Relaxed structures: Cmcm ZrSi(010) on Fm-3m Cu(111)

6 cells of ZrSi(010) on 15 of Cu(111), with [100] along [10-1]; the film is strained by +0.6% and −2.9% in the plane and +0.4% along its normal. The learned potential PET-MAD placed the film on the substrate, for up to three pairs of terminations. DFT then relaxed up to 6 Å on each side of the interface, with the rest of the substrate held and the rest of the film rigid, and the same atoms of each slab alone.

The interface (90 Cu, 36 Si and 36 Zr atoms), relaxed in r2SCAN+rVV10:
162
Lattice="-7.5718 0 0 3.7859 -10.929 0 0 0 38.4" pbc="T T F"
Cu -2.523 -10.205 6.513
Cu 0.001 -10.205 6.513
Cu 2.524 -10.205 6.513
Cu -3.785 -8.019 6.513
Cu -1.261 -8.019 6.513
Cu 1.262 -8.019 6.513
Cu -5.047 -5.834 6.513
Cu -2.523 -5.834 6.513
Cu 0.001 -5.834 6.513
Cu -3.785 -3.648 6.513
Cu -1.261 -3.648 6.513
Cu 1.262 -3.648 6.513
Cu -5.047 -1.462 6.513
Cu -2.523 -1.462 6.513
Cu 0.001 -1.462 6.513
Cu -3.786 -9.477 8.54
Cu -1.262 -9.477 8.54
Cu 1.262 -9.477 8.54
Cu -2.524 -7.291 8.54
Cu 0 -7.291 8.54
Cu 2.524 -7.291 8.54
Cu -3.786 -5.106 8.54
Cu -1.262 -5.106 8.54
Cu 1.262 -5.106 8.54
Cu -5.048 -2.92 8.54
Cu -2.524 -2.92 8.54
Cu 0 -2.92 8.54
Cu -6.31 -0.734 8.54
Cu -3.786 -0.734 8.54
Cu -1.262 -0.734 8.54
Cu -3.781 -10.927 10.573
Cu -1.257 -10.927 10.573
Cu 1.267 -10.927 10.573
Cu -2.519 -8.741 10.573
Cu 0.005 -8.741 10.573
Cu 2.529 -8.741 10.573
Cu -3.781 -6.555 10.573
Cu -1.257 -6.555 10.573
Cu 1.267 -6.555 10.573
Cu -5.043 -4.369 10.573
Cu -2.519 -4.369 10.573
Cu 0.005 -4.369 10.573
Cu -6.305 -2.184 10.573
Cu -3.781 -2.184 10.573
Cu -1.257 -2.184 10.573
Cu -2.523 -10.207 12.617
Cu 0.005 -10.209 12.644
Cu 2.535 -10.209 12.619
Cu -3.779 -8.014 12.602
Cu -1.268 -8.023 12.623
Cu 1.278 -8.028 12.625
Cu -5.017 -5.834 12.628
Cu -2.545 -5.829 12.629
Cu 0.006 -5.847 12.612
Cu -6.287 -3.656 12.599
Cu -1.272 -3.653 12.601
Cu -5.031 -1.461 12.644
Cu 0.007 -1.458 12.585
Cu -3.78 -3.652 12.655
Cu -2.527 -1.462 12.65
Cu -3.772 -9.428 14.648
Cu -1.28 -5.137 14.613
Cu 1.307 -5.139 14.618
Cu 0.013 -2.933 14.557
Cu -1.269 -9.514 14.689
Cu 1.296 -9.521 14.691
Cu 0.01 -7.38 14.654
Cu -5.004 -7.278 14.683
Cu -2.537 -7.273 14.68
Cu -5.03 -2.939 14.719
Cu -2.511 -2.94 14.726
Cu -6.316 -0.724 14.652
Cu -1.219 -0.729 14.662
Cu -3.774 -5.076 14.829
Cu -3.772 -0.771 14.765
Cu 0.006 -4.395 16.485
Cu -1.174 -6.606 16.646
Cu 1.188 -6.627 16.643
Cu -6.395 -2.173 16.624
Cu -1.151 -2.184 16.639
Cu -3.768 -10.745 16.706
Cu 2.515 -8.652 16.743
Cu -2.499 -8.626 16.746
Cu 0.011 -8.998 16.78
Cu -5.083 -0.155 16.784
Cu -2.467 -0.174 16.8
Cu -5.189 -4.384 16.931
Cu -2.386 -4.379 16.939
Cu -3.794 -2.333 16.945
Cu -3.794 -6.446 16.951
Si -1.908 -9.807 18.652
Si 1.851 -9.797 18.658
Si -2.008 -6.134 18.685
Si 1.96 -6.128 18.694
Si -5.602 -2.549 18.684
Si -2.016 -2.538 18.679
Zr -0.028 -4.331 19.19
Zr -3.808 -8.029 19.349
Zr -0.032 -7.904 19.29
Zr -0.026 -0.764 19.258
Zr -3.806 -4.343 19.423
Zr -3.812 -0.654 19.364
Zr -1.918 -9.8 21.399
Zr 1.865 -9.797 21.395
Zr -1.923 -6.16 21.414
Zr 1.875 -6.163 21.413
Zr -5.699 -2.511 21.412
Zr -1.926 -2.507 21.41
Si -0.026 -4.335 22.021
Si -0.027 -0.691 22.043
Si -3.81 -7.984 22.077
Si -0.026 -7.977 22.054
Si -3.811 -4.335 22.103
Si -3.813 -0.685 22.082
Si -3.812 -9.8 23.652
Si -0.026 -9.8 23.652
Si -3.812 -6.157 23.652
Si -0.026 -6.157 23.652
Si -3.812 -2.514 23.652
Si -0.026 -2.514 23.652
Zr -1.918 -7.977 24.325
Zr 1.867 -7.977 24.325
Zr -5.704 -4.334 24.325
Zr -1.919 -4.334 24.325
Zr -5.704 -0.691 24.325
Zr -1.918 -0.691 24.325
Zr -3.812 -9.799 26.404
Zr -0.026 -9.799 26.404
Zr -3.812 -6.156 26.404
Zr -0.026 -6.156 26.404
Zr -3.812 -2.513 26.404
Zr -0.026 -2.513 26.404
Si -1.919 -7.978 27.076
Si 1.867 -7.978 27.076
Si -5.705 -4.335 27.076
Si -1.919 -4.335 27.076
Si -5.705 -0.692 27.076
Si -1.919 -0.692 27.076
Si -1.919 -9.799 28.649
Si 1.867 -9.799 28.649
Si -1.919 -6.156 28.649
Si 1.867 -6.156 28.649
Si -5.705 -2.513 28.649
Si -1.919 -2.513 28.649
Zr -3.811 -7.979 29.257
Zr -0.025 -7.979 29.257
Zr -3.811 -4.336 29.257
Zr -0.025 -4.336 29.257
Zr -3.811 -0.693 29.257
Zr -0.025 -0.693 29.257
Zr -1.921 -9.804 31.437
Zr 1.865 -9.804 31.437
Zr -1.921 -6.16 31.437
Zr 1.865 -6.16 31.437
Zr -5.707 -2.518 31.437
Zr -1.921 -2.518 31.437
Si -3.813 -7.982 31.967
Si -0.027 -7.982 31.967
Si -3.813 -4.339 31.967
Si -0.027 -4.339 31.967
Si -3.813 -0.696 31.967
Si -0.028 -0.696 31.967

The strained slab of Cmcm ZrSi(010) alone (36 Si and 36 Zr atoms), relaxed in r2SCAN+rVV10:
72
Lattice="-7.5718 0 0 3.7859 -10.929 0 0 0 26.88" pbc="T T F"
Si -1.925 -9.783 6.774
Si 1.86 -9.783 6.774
Si -1.925 -6.14 6.774
Si 1.86 -6.14 6.774
Si -5.711 -2.497 6.774
Si -1.925 -2.497 6.774
Zr -3.818 -7.962 7.334
Zr -0.032 -7.962 7.333
Zr -3.818 -4.319 7.334
Zr -0.032 -4.319 7.334
Zr -3.818 -0.676 7.333
Zr -0.032 -0.676 7.334
Zr -1.925 -9.783 9.518
Zr 1.861 -9.783 9.518
Zr -1.925 -6.14 9.518
Zr 1.861 -6.14 9.518
Zr -5.711 -2.497 9.518
Zr -1.925 -2.497 9.518
Si -3.818 -7.961 10.125
Si -0.032 -7.961 10.125
Si -3.818 -4.318 10.125
Si -0.032 -4.318 10.125
Si -3.818 -0.675 10.125
Si -0.032 -0.675 10.125
Si -3.818 -9.783 11.728
Si -0.032 -9.783 11.728
Si -3.818 -6.14 11.728
Si -0.032 -6.14 11.728
Si -3.818 -2.497 11.728
Si -0.032 -2.497 11.728
Zr -1.924 -7.96 12.401
Zr 1.861 -7.96 12.401
Zr -5.71 -4.317 12.401
Zr -1.924 -4.317 12.401
Zr -5.71 -0.674 12.401
Zr -1.925 -0.674 12.401
Zr -3.818 -9.782 14.48
Zr -0.032 -9.782 14.48
Zr -3.818 -6.139 14.48
Zr -0.032 -6.139 14.48
Zr -3.818 -2.496 14.48
Zr -0.032 -2.496 14.48
Si -1.925 -7.962 15.152
Si 1.861 -7.962 15.152
Si -5.711 -4.319 15.152
Si -1.925 -4.319 15.152
Si -5.711 -0.676 15.152
Si -1.925 -0.676 15.152
Si -1.925 -9.782 16.726
Si 1.861 -9.782 16.726
Si -1.925 -6.139 16.726
Si 1.861 -6.139 16.726
Si -5.711 -2.496 16.726
Si -1.925 -2.496 16.726
Zr -3.817 -7.962 17.333
Zr -0.031 -7.962 17.333
Zr -3.817 -4.319 17.333
Zr -0.031 -4.319 17.333
Zr -3.817 -0.676 17.333
Zr -0.031 -0.676 17.333
Zr -1.927 -9.787 19.513
Zr 1.859 -9.787 19.513
Zr -1.927 -6.144 19.513
Zr 1.859 -6.144 19.513
Zr -5.713 -2.501 19.513
Zr -1.927 -2.501 19.513
Si -3.819 -7.965 20.043
Si -0.033 -7.965 20.043
Si -3.819 -4.322 20.043
Si -0.033 -4.322 20.043
Si -3.819 -0.679 20.043
Si -0.033 -0.679 20.043
